Relaxed structures from a DFT study of HN(CH3)2 adsorbed on Al/Co-terminated CoAl(110)

They can include metastable forms and reference structures, such as a clean host or a free molecule. Learned potentials proposed many of the starting structures, and made any amorphous part.

A slab (Al32C2Co32H7N), relaxed in rev-vdW-DF2 with the first 32 atoms held:
74
Lattice="9.8332 0 0 -3.2777 9.2708 0 0 0 22.5" pbc="T T F"
Al 0 0 6
Co 2.458 0 6
Al 4.917 0 6
Co 7.375 0 6
Co -0.819 2.318 6
Al 1.639 2.318 6
Co 4.097 2.318 6
Al 6.555 2.318 6
Al -1.639 4.635 6
Co 0.819 4.635 6
Al 3.278 4.635 6
Co 5.736 4.635 6
Co -2.458 6.953 6
Al 0 6.953 6
Co 2.458 6.953 6
Al 4.917 6.953 6
Co 0.819 1.159 8.007
Al 3.278 1.159 8.007
Co 5.736 1.159 8.007
Al 8.194 1.159 8.007
Al 0 3.477 8.007
Co 2.458 3.477 8.007
Al 4.917 3.477 8.007
Co 7.375 3.477 8.007
Co -0.819 5.794 8.007
Al 1.639 5.794 8.007
Co 4.097 5.794 8.007
Al 6.555 5.794 8.007
Al -1.639 8.112 8.007
Co 0.819 8.112 8.007
Al 3.278 8.112 8.007
Co 5.736 8.112 8.007
Co 7.371 0.003 9.995
Co -0.818 2.313 9.991
Co 4.079 2.331 10.003
Al 6.556 2.318 10.017
Co 0.838 4.622 10.003
Co 5.735 4.641 9.989
Al 8.193 4.635 10.016
Co -2.455 6.95 9.994
Al 0 6.954 10.016
Co 2.463 6.953 9.991
Al 4.921 6.96 10.015
Co -0.825 9.27 9.988
Al 1.639 9.27 10.016
Al 6.551 9.264 10.015
Al 1.642 2.323 10.059
Al 3.274 4.63 10.059
Co 0.794 1.122 11.941
Co 5.724 1.167 11.94
Co 7.377 3.476 11.945
Co -0.814 5.79 11.936
Co 4.123 5.83 11.942
Co 0.82 8.109 11.945
Co 5.735 8.112 11.948
Al 3.279 1.127 12.06
Al 8.176 1.153 12.143
Al -0.025 3.474 12.071
Al 4.946 3.487 12.062
Al 1.633 5.818 12.071
Al 6.571 5.801 12.144
Al -1.641 8.095 12.143
Al 3.277 8.131 12.143
Co 2.449 3.481 12.169
N 2.546 3.407 14.279
H 3.383 2.82 14.381
H 1.287 1.712 14.524
H 3.702 5.171 14.533
H 0.525 3.283 14.897
H 1.962 5.344 14.898
C 1.451 2.696 14.986
C 2.833 4.677 14.99
H 1.696 2.575 16.056
H 3.025 4.487 16.061

A slab (Al32C2Co32H7N), relaxed in rev-vdW-DF2 with the first 32 atoms held:
74
Lattice="9.8332 0 0 -3.2777 9.2708 0 0 0 22.5" pbc="T T F"
Al 0 0 6
Co 2.458 0 6
Al 4.917 0 6
Co 7.375 0 6
Co -0.819 2.318 6
Al 1.639 2.318 6
Co 4.097 2.318 6
Al 6.555 2.318 6
Al -1.639 4.635 6
Co 0.819 4.635 6
Al 3.278 4.635 6
Co 5.736 4.635 6
Co -2.458 6.953 6
Al 0 6.953 6
Co 2.458 6.953 6
Al 4.917 6.953 6
Co 0.819 1.159 8.007
Al 3.278 1.159 8.007
Co 5.736 1.159 8.007
Al 8.194 1.159 8.007
Al 0 3.477 8.007
Co 2.458 3.477 8.007
Al 4.917 3.477 8.007
Co 7.375 3.477 8.007
Co -0.819 5.794 8.007
Al 1.639 5.794 8.007
Co 4.097 5.794 8.007
Al 6.555 5.794 8.007
Al -1.639 8.112 8.007
Co 0.819 8.112 8.007
Al 3.278 8.112 8.007
Co 5.736 8.112 8.007
Al 4.916 -0.001 10.014
Co 7.371 0.002 9.994
Co 4.078 2.331 10.006
Al 6.557 2.318 10.014
Co 9.015 2.311 9.989
Al -1.639 4.634 10.014
Co 0.839 4.622 10.006
Co 5.736 4.641 9.987
Co -2.456 6.95 9.995
Al 0 6.955 10.014
Co 2.464 6.955 9.987
Al 4.92 6.958 10.015
Co -0.826 9.27 9.989
Al 6.551 9.265 10.017
Al 1.641 2.321 10.062
Al 3.275 4.632 10.063
Co 0.793 1.121 11.95
Co 5.725 1.166 11.932
Co 7.38 3.475 11.942
Co -0.809 5.786 11.932
Co 4.125 5.834 11.949
Co 0.816 8.116 11.942
Co 5.734 8.109 11.948
Al 3.267 1.133 12.068
Al 8.177 1.151 12.146
Al -0.021 3.458 12.068
Al 4.949 3.494 12.06
Al 1.645 5.83 12.059
Al -1.641 8.092 12.146
Co 2.461 3.481 12.184
Al 6.572 5.798 12.151
Al 3.276 8.129 12.15
N 2.559 3.616 14.295
H 3.162 4.449 14.339
H 4.25 2.354 14.596
H 0.833 4.829 14.597
H 2.665 1.603 14.931
H 0.614 3.089 14.932
C 3.253 2.527 15.024
C 1.309 3.936 15.025
H 3.355 2.783 16.094
H 1.52 4.113 16.095

A slab (Al32C2Co32H7N), relaxed in rev-vdW-DF2 with the first 32 atoms held:
74
Lattice="9.8332 0 0 -3.2777 9.2708 0 0 0 22.5" pbc="T T F"
Al 0 0 6
Co 2.458 0 6
Al 4.917 0 6
Co 7.375 0 6
Co -0.819 2.318 6
Al 1.639 2.318 6
Co 4.097 2.318 6
Al 6.555 2.318 6
Al -1.639 4.635 6
Co 0.819 4.635 6
Al 3.278 4.635 6
Co 5.736 4.635 6
Co -2.458 6.953 6
Al 0 6.953 6
Co 2.458 6.953 6
Al 4.917 6.953 6
Co 0.819 1.159 8.007
Al 3.278 1.159 8.007
Co 5.736 1.159 8.007
Al 8.194 1.159 8.007
Al 0 3.477 8.007
Co 2.458 3.477 8.007
Al 4.917 3.477 8.007
Co 7.375 3.477 8.007
Co -0.819 5.794 8.007
Al 1.639 5.794 8.007
Co 4.097 5.794 8.007
Al 6.555 5.794 8.007
Al -1.639 8.112 8.007
Co 0.819 8.112 8.007
Al 3.278 8.112 8.007
Co 5.736 8.112 8.007
Al 0.003 0 10.012
Co 2.46 0.003 9.999
Al 4.917 -0.001 10.019
Co 7.373 0.002 9.993
Co -0.817 2.316 9.993
Al 1.639 2.319 10.019
Co 4.096 2.316 9.999
Al 6.553 2.318 10.011
Al -1.639 4.637 10.019
Co 0.823 4.635 9.994
Al 3.279 4.634 10.013
Co 5.744 4.645 10.018
Co 7.366 6.942 10.021
Al -0.001 6.956 10.012
Co 2.455 6.953 9.994
Al 4.916 6.952 10.02
Co 0.816 1.162 11.942
Co 5.738 1.16 11.94
Co 2.456 3.481 11.943
Co 7.37 3.475 11.923
Co -0.82 5.804 11.927
Co 4.096 5.787 11.93
Co 0.82 8.108 11.944
Co 5.743 8.115 11.927
Al 3.278 1.16 12.142
Al 8.194 1.16 12.13
Al -0.005 3.484 12.13
Al 4.912 3.477 12.12
Al 1.637 5.794 12.142
Al -1.635 8.118 12.116
Al 3.28 8.108 12.123
Al 6.543 5.79 12.422
N 6.748 5.837 14.557
H -2.089 6.101 14.602
H 7.228 3.784 14.727
H 6.127 7.853 14.731
H 5.544 4.207 15.138
H 4.882 6.638 15.111
C 6.591 4.529 15.228
C 5.947 6.886 15.225
H 6.858 4.598 16.295
H 6.2 6.957 16.296

A slab (Al32C2Co32H7N), relaxed in rev-vdW-DF2 with the first 32 atoms held:
74
Lattice="9.8332 0 0 -3.2777 9.2708 0 0 0 22.5" pbc="T T F"
Al 0 0 6
Co 2.458 0 6
Al 4.917 0 6
Co 7.375 0 6
Co -0.819 2.318 6
Al 1.639 2.318 6
Co 4.097 2.318 6
Al 6.555 2.318 6
Al -1.639 4.635 6
Co 0.819 4.635 6
Al 3.278 4.635 6
Co 5.736 4.635 6
Co -2.458 6.953 6
Al 0 6.953 6
Co 2.458 6.953 6
Al 4.917 6.953 6
Co 0.819 1.159 8.007
Al 3.278 1.159 8.007
Co 5.736 1.159 8.007
Al 8.194 1.159 8.007
Al 0 3.477 8.007
Co 2.458 3.477 8.007
Al 4.917 3.477 8.007
Co 7.375 3.477 8.007
Co -0.819 5.794 8.007
Al 1.639 5.794 8.007
Co 4.097 5.794 8.007
Al 6.555 5.794 8.007
Al -1.639 8.112 8.007
Co 0.819 8.112 8.007
Al 3.278 8.112 8.007
Co 5.736 8.112 8.007
Al 0 0.001 10.019
Co 2.462 -0.001 9.994
Co 7.383 0.009 10.018
Al 1.638 2.32 10.012
Co 4.094 2.318 9.994
Al 6.555 2.316 10.02
Co 9.005 2.307 10.021
Al -1.636 4.635 10.012
Co 0.821 4.638 9.999
Al 3.278 4.635 10.02
Co 5.735 4.637 9.993
Co -2.456 6.951 9.993
Al 0 6.954 10.019
Co 2.457 6.951 9.999
Al 4.914 6.953 10.011
Al 1.64 9.269 10.013
Co 0.821 1.168 11.926
Co 5.737 1.152 11.931
Co 2.459 3.472 11.944
Co 7.382 3.478 11.927
Co -0.822 5.797 11.942
Co 4.1 5.795 11.94
Co 0.817 8.115 11.943
Co 5.731 8.109 11.923
Al 3.277 1.158 12.142
Al 0.004 3.482 12.116
Al 4.92 3.473 12.123
Al 1.64 5.795 12.142
Al 6.556 5.794 12.13
Al -1.644 8.119 12.13
Al 3.273 8.112 12.12
Al 8.184 1.153 12.421
N 8.4 1.191 14.555
H -0.435 1.446 14.594
H 7.801 3.213 14.736
H 5.584 8.405 14.72
H 6.546 2.011 15.122
H 3.907 8.842 15.142
C 7.613 2.248 15.229
C 4.957 9.155 15.225
H 7.874 2.314 16.299
H 5.232 9.22 16.291
